Relaxed point defects in LuBiO4 (P2/c)

Each is one defect in a periodic cell, named by the atoms that it adds and removes. Nearby atoms may have rearranged, and its site needn't be the most stable one. Unless it was free, the lattice is the bulk crystal's, which may come from another functional.

As in place of one Bi atom (AsBi15Lu16O64, charge +2), loosely relaxed in r2SCAN:
96
Lattice="0 10.8295 0 -10.3644 5.4148 -0.2305 -0.6888 5.4148 10.7856" pbc="T T T"
O -6.421 13.856 -0.003
O -1.257 2.912 0.114
O -9.126 5.111 0.105
O -1.305 8.311 0.141
O -6.723 8.379 0.085
O -3.882 5.228 0.196
O -8.943 10.34 0.21
O -3.947 10.599 0.239
As -8.204 8.94 0.844
Lu -5.176 12.259 1.149
Lu -5.257 6.724 1.219
Lu -10.399 12.111 1.156
Bi -7.858 14.745 1.188
Lu -0.15 1.222 1.336
Bi -2.625 3.979 1.252
Bi -2.71 9.339 1.28
O -9.232 8.28 2.074
O -6.657 5.208 2.293
O -1.383 5.164 2.363
O -7.007 9.337 2.401
O -1.544 10.598 2.418
O -9.282 13.801 2.368
O -4.045 13.821 2.408
O -4.1 8.369 2.47
O -6.68 13.203 2.636
O -1.452 2.481 2.823
O -6.652 7.943 2.751
O -1.47 7.887 2.819
O -9.273 11.123 2.821
O -9.396 16.506 2.796
O -4.132 5.701 2.893
O -4.284 11.142 2.912
Lu -10.592 9.553 3.783
Bi -8.076 12.334 3.947
Bi -2.862 12.26 3.937
Lu -5.4 14.945 3.908
Bi -8.113 6.735 3.975
Bi -2.852 6.863 3.998
Lu -5.374 9.527 4.043
Lu -0.306 9.529 4.054
O -6.716 11.119 4.888
O -6.65 16.538 4.942
O -1.55 5.676 5.049
O -9.427 7.972 4.972
O -1.597 11.105 5.081
O -4.207 13.333 5.119
O -9.442 13.396 5.079
O -4.216 7.919 5.164
O -6.809 8.361 5.439
O -6.826 13.798 5.384
O -9.351 16.111 5.447
O -1.637 8.36 5.529
O -9.415 10.654 5.477
O -1.592 13.795 5.535
O -4.248 5.192 5.586
O -4.263 10.611 5.628
Lu -5.571 6.763 6.64
Bi -8.191 9.409 6.561
Lu -5.57 12.191 6.61
Bi -8.19 14.82 6.594
Lu -0.452 6.733 6.741
Bi -2.99 9.41 6.695
Bi -3.001 14.792 6.668
Lu -0.443 12.183 6.753
O -1.681 10.57 7.746
O -6.986 10.685 7.659
O -9.563 13.769 7.732
O -6.959 16.068 7.67
O -9.569 19.193 7.714
O -1.768 5.177 7.777
O -4.38 8.392 7.84
O -4.41 13.819 7.836
O -6.953 7.962 8.106
O -6.946 13.38 8.121
O -1.774 7.908 8.228
O -9.701 11.091 8.196
O -1.799 13.298 8.245
O -9.636 16.512 8.222
O -4.414 11.126 8.29
O -4.484 16.539 8.326
Bi -8.32 12.227 9.16
Lu -10.963 14.943 9.181
Bi -8.308 17.706 9.241
Lu -10.966 20.324 9.214
Lu -5.749 9.574 9.307
Lu -5.787 15.004 9.347
Bi -3.158 6.869 9.367
Bi -3.181 12.302 9.439
O -7.061 11.137 10.337
O -9.774 13.238 10.379
O -7.032 16.583 10.385
O -4.533 7.948 10.517
O -1.87 11.068 10.468
O -4.632 13.352 10.547
O -1.958 16.443 10.462
O -9.715 18.641 10.462
